Relaxed surfaces of As7Ni6 (P-6m2)

Miller indices refer to the conventional cell with roughly a = 3.6 Å, c = 17.1 Å. A slab's termination, or an adsorbate's site, needn't be the most stable one. Unless it was free, the lattice is the bulk crystal's, which may come from another functional.

A (0001) slab (As7Ni6), relaxed in RPBE:
13
Lattice="3.6938 0 0 -1.8469 3.1989 0 0 0 28.8131" pbc="T T F"
As 1.847 1.066 6.943
Ni 0 0 8.089
As 0 2.133 9.238
Ni 0 0 10.639
As 1.847 1.066 11.866
Ni 0 0 13.145
As 0 2.133 14.407
Ni 0 0 15.668
As 1.847 1.066 16.947
Ni 0 0 18.174
As 0 2.133 19.575
Ni 0 0 20.724
As 1.847 1.066 21.871

A (0001) slab with H added as an adsorbate (As21HNi18), relaxed in RPBE with the first 30 atoms held:
40
Lattice="0 6.3978 0 -5.5407 3.1989 0 0 0 28.8131" pbc="T T F"
As -1.847 1.066 5.693
As -3.694 4.265 5.693
As 0 4.265 5.693
Ni 0 0 6.839
Ni -1.847 3.199 6.839
Ni -3.694 6.398 6.839
As -3.694 2.133 7.988
As 0 2.133 7.988
As -1.847 5.332 7.988
Ni 0 0 9.389
Ni -1.847 3.199 9.389
Ni -3.694 6.398 9.389
As -1.847 1.066 10.616
As -3.694 4.265 10.616
As 0 4.265 10.616
Ni 0 0 11.895
Ni -1.847 3.199 11.895
Ni -3.694 6.398 11.895
As -3.694 2.133 13.157
As 0 2.133 13.157
As -1.847 5.332 13.157
Ni 0 0 14.418
Ni -1.847 3.199 14.418
Ni -3.694 6.398 14.418
As -1.847 1.066 15.697
As -3.694 4.265 15.697
As 0 4.265 15.697
Ni 0 0 16.924
Ni -1.847 3.199 16.924
Ni -3.694 6.398 16.924
As -0.04 2.155 18.247
As -1.807 5.354 18.245
As -3.694 8.485 18.247
Ni -1.834 3.191 19.479
Ni -3.694 6.413 19.479
Ni -0.014 6.39 19.48
As -3.694 4.265 20.515
As -1.848 1.066 20.606
As 0 4.264 20.606
H -3.7 4.261 22.054

A (0001) slab with H added as an adsorbate (As21HNi18), relaxed in RPBE with the first 30 atoms held:
40
Lattice="0 6.3978 0 -5.5407 3.1989 0 0 0 28.8131" pbc="T T F"
As -1.847 1.066 5.693
As -3.694 4.265 5.693
As 0 4.265 5.693
Ni 0 0 6.839
Ni -1.847 3.199 6.839
Ni -3.694 6.398 6.839
As -3.694 2.133 7.988
As 0 2.133 7.988
As -1.847 5.332 7.988
Ni 0 0 9.389
Ni -1.847 3.199 9.389
Ni -3.694 6.398 9.389
As -1.847 1.066 10.616
As -3.694 4.265 10.616
As 0 4.265 10.616
Ni 0 0 11.895
Ni -1.847 3.199 11.895
Ni -3.694 6.398 11.895
As -3.694 2.133 13.157
As 0 2.133 13.157
As -1.847 5.332 13.157
Ni 0 0 14.418
Ni -1.847 3.199 14.418
Ni -3.694 6.398 14.418
As -1.847 1.066 15.697
As -3.694 4.265 15.697
As 0 4.265 15.697
Ni 0 0 16.924
Ni -1.847 3.199 16.924
Ni -3.694 6.398 16.924
As -0.045 2.116 18.315
As -1.844 5.333 18.277
As -3.731 8.5 18.315
Ni -1.913 3.18 19.444
Ni -3.743 6.35 19.444
Ni -0.057 6.365 19.51
As -0.051 4.188 20.579
As -1.939 7.459 20.579
As -3.452 4.405 20.785
H -4.899 3.569 20.941
